Relaxed structures: Fm-3m YP(100) on Fm-3m CaS(100)

1 cell of YP(100) on 1 of CaS(100), with [01-1] along [011]; the film is strained by +0.3% and +0.3% in the plane and +0.2% along its normal. The learned potential PET-MAD placed the film on the substrate, for up to three pairs of terminations. DFT then relaxed up to 6 Å on each side of the interface, with the rest of the substrate held and the rest of the film rigid, and the same atoms of each slab alone.

The interface (7 Ca, 5 P, 7 S and 5 Y atoms), relaxed in r2SCAN+rVV10:
24
Lattice="4.0193 0 0 0 4.0193 0 0 0 44.8" pbc="T T F"
S 2.013 2.008 6.779
Ca 0.003 4.017 6.86
Ca 2.012 2.009 9.619
S 0.001 4.019 9.653
Ca 0 0 12.476
S 2.01 2.01 12.476
S 0 0 15.318
Ca 2.01 2.01 15.318
Ca 0 0 18.16
S 2.01 2.01 18.16
S 0.001 0 20.989
Ca 2.01 2.01 21
Ca 0.002 0 23.827
S 2.011 2.01 23.835
P 0.003 0 26.682
Y 2.013 2.01 26.685
Y 0.004 0 29.518
P 2.014 2.01 29.512
P 0.004 0 32.352
Y 2.014 2.01 32.352
Y 0.004 0.002 35.196
P 2.011 2.011 35.169
Y 2.014 2.014 37.921
P 0.004 0.003 38.039

The strained slab of Fm-3m YP(100) alone (5 P and 5 Y atoms), relaxed in r2SCAN+rVV10:
10
Lattice="4.0193 0 0 0 4.0193 0 0 0 25.6" pbc="T T F"
P 0.006 0.004 7.112
Y 2.015 2.014 7.23
Y 0.005 0.002 9.956
P 2.013 2.012 9.982
P 0.008 0.001 12.801
Y 2.017 2.011 12.801
Y 0.007 0.003 15.644
P 2.014 2.013 15.617
Y 2.017 2.015 18.369
P 0.008 0.004 18.488
